Relaxed structures from a DFT study of one Mn atom on free-standing graphene with a trivacancy

They can include metastable forms and reference structures, such as a clean host or a free molecule. Learned potentials proposed many of the starting structures, and made any amorphous part.

A slab (C69Mn, net moment 1 μB), relaxed in r2SCAN+rVV10:
70
Lattice="14.7285 0 0 -7.3642 12.7552 0 0 0 14" pbc="T T F"
C 2.453 0.055 6.973
C 4.908 0.126 6.979
C 7.378 0.14 6.997
C 9.853 0.152 7.012
C 12.326 0.196 7.01
C 2.382 1.468 6.978
C 4.887 1.535 6.977
C -0.055 1.595 7.001
C 7.359 1.557 6.994
C 9.819 1.567 7.016
C 12.256 1.599 7.02
C 3.641 2.208 6.977
C -1.239 2.332 7.016
C 1.167 2.251 6.99
C 6.124 2.255 6.983
C 8.584 2.269 7.006
C 11.032 2.292 7.024
C 3.657 3.645 6.98
C -1.238 3.731 7.02
C 1.213 3.677 6.995
C 6.126 3.668 6.983
C 8.584 3.685 7.005
C 11.037 3.71 7.026
C -2.468 4.428 7.027
C 0 4.409 7.01
C 2.444 4.378 6.987
C 4.891 4.365 6.98
C 7.356 4.385 6.991
C 9.812 4.405 7.016
C -2.458 5.835 7.023
C 0.009 5.825 7.011
C 2.457 5.797 6.991
C 4.907 5.792 6.98
C 7.366 5.806 6.988
C 9.819 5.82 7.01
C -3.685 6.537 7.015
C -1.217 6.531 7.018
C 1.238 6.524 7.002
C 3.685 6.503 6.985
C 6.141 6.511 6.981
C 8.594 6.518 6.996
C -1.209 7.943 7.013
C 1.247 7.943 7.005
C 3.694 7.923 6.991
C 6.157 7.936 6.981
C 8.608 7.938 6.99
C -3.675 7.953 7.006
C -2.437 8.644 7.006
C 2.478 8.649 7
C 4.92 8.626 6.986
C 7.398 8.644 6.982
C -4.901 8.659 6.994
C 0.022 8.65 7.009
C 4.93 10.041 6.991
C -4.894 10.091 6.987
C -2.428 10.058 6.995
C 0.028 10.07 7.005
C 2.489 10.074 7.005
C 7.404 10.092 6.98
C -3.64 10.748 6.985
C 6.146 10.705 6.984
C -6.067 10.835 6.981
C -1.2 10.771 6.997
C 1.253 10.78 7.006
C 3.714 10.781 7.002
C -3.69 12.156 6.977
C -1.216 12.182 6.99
C 1.253 12.195 7.006
C 3.749 12.216 7.009
Mn 6.913 12.406 6.993

A slab (C69Mn, net moment 1 μB), relaxed in r2SCAN+rVV10:
70
Lattice="14.7285 0 0 -7.3642 12.7552 0 0 0 14" pbc="T T F"
C 2.451 0.05 7.017
C 4.908 0.124 7.008
C 7.378 0.138 6.998
C 9.853 0.151 6.986
C 12.325 0.195 6.97
C 2.381 1.464 7.009
C 4.887 1.533 7.012
C -0.056 1.593 6.969
C 7.358 1.555 6.997
C 9.819 1.566 6.975
C 12.255 1.598 6.956
C 1.167 2.249 6.993
C 3.64 2.205 7.015
C -1.239 2.33 6.958
C 6.123 2.253 7.007
C 8.583 2.267 6.985
C 11.032 2.291 6.963
C 3.657 3.643 7.019
C -1.239 3.729 6.966
C 1.213 3.675 6.998
C 6.126 3.667 7.013
C 8.583 3.684 6.987
C 11.036 3.709 6.965
C -2.468 4.426 6.965
C 0 4.407 6.984
C 2.443 4.376 7.015
C 4.891 4.363 7.023
C 7.356 4.384 7.005
C 9.812 4.404 6.977
C -2.458 5.834 6.975
C 0.009 5.823 6.992
C 2.457 5.795 7.02
C 4.907 5.79 7.031
C 7.366 5.805 7.014
C 9.819 5.819 6.986
C -3.685 6.535 6.983
C -1.217 6.529 6.985
C 1.238 6.522 7.01
C 3.685 6.501 7.032
C 6.142 6.51 7.03
C 8.594 6.517 7.005
C -1.209 7.941 6.993
C 1.247 7.941 7.013
C 3.694 7.921 7.036
C 6.157 7.935 7.039
C 8.608 7.937 7.013
C -3.675 7.952 6.992
C -2.436 8.642 6.993
C 0.022 8.648 7.003
C 2.478 8.648 7.025
C 4.92 8.625 7.044
C 7.399 8.644 7.031
C -4.901 8.658 7.003
C 4.93 10.04 7.04
C -4.893 10.089 7.005
C -2.427 10.056 6.999
C 0.028 10.068 7.003
C 2.489 10.073 7.017
C 7.405 10.093 7.037
C -3.639 10.746 7.004
C 6.146 10.703 7.043
C -6.065 10.837 7.014
C -1.199 10.769 7.001
C 1.254 10.778 7.005
C 3.714 10.779 7.017
C -3.69 12.154 7.011
C -1.216 12.18 7.003
C 1.253 12.194 6.997
C 3.748 12.214 6.99
Mn 6.91 12.405 6.975

A slab (C69, net moment 1 μB), relaxed in r2SCAN+rVV10:
69
Lattice="14.7285 0 0 -7.3642 12.7552 0 0 0 14" pbc="T T F"
C 4.909 0.108 0.008
C 7.368 0.12 0.002
C 9.825 0.11 0.012
C 2.402 1.362 0.032
C 12.332 1.369 0.037
C 4.906 1.521 0.015
C 7.368 1.547 0.01
C 9.83 1.521 0.02
C -1.223 2.184 0.049
C 1.23 2.183 0.046
C 3.647 2.159 0.027
C 11.087 2.162 0.033
C 6.137 2.254 0.015
C 8.597 2.255 0.019
C -1.231 3.628 0.049
C 1.242 3.628 0.045
C 3.675 3.621 0.033
C 11.061 3.624 0.038
C 6.144 3.681 0.024
C 8.593 3.682 0.027
C 0.004 4.327 0.047
C -2.457 4.353 0.044
C 2.463 4.352 0.039
C 4.905 4.376 0.03
C 7.368 4.41 0.028
C 9.829 4.377 0.035
C -2.463 5.784 0.039
C 0.005 5.758 0.039
C 2.473 5.782 0.035
C 4.928 5.828 0.032
C 9.811 5.828 0.036
C 7.369 5.857 0.033
C -3.69 6.523 0.035
C -1.223 6.473 0.034
C 1.231 6.473 0.032
C 3.697 6.522 0.031
C 6.156 6.588 0.033
C 8.58 6.589 0.035
C -1.219 7.894 0.021
C 1.231 7.895 0.02
C -3.694 7.957 0.028
C 3.703 7.956 0.025
C 6.173 8.064 0.032
C 8.567 8.063 0.034
C -2.444 8.613 0.018
C 0.005 8.604 0.013
C 2.453 8.613 0.017
C -4.919 8.722 0.029
C 4.927 8.72 0.027
C 7.369 8.88 0.033
C -2.424 10.028 0.009
C 0.005 10.031 0.003
C 2.436 10.028 0.009
C -4.897 10.154 0.024
C 4.91 10.152 0.024
C 7.371 10.521 0.032
C -3.618 10.734 0.013
C -1.207 10.743 0.001
C 1.216 10.744 0.002
C 3.629 10.735 0.015
C -5.969 11.122 0.029
C 5.985 11.108 0.03
C -3.672 12.135 0.013
C 3.68 12.136 0.017
C -1.219 12.16 0.001
C 1.227 12.162 0.003
C -4.986 12.643 0.025
C 4.986 12.652 0.028
C 0.004 1.599 0.052
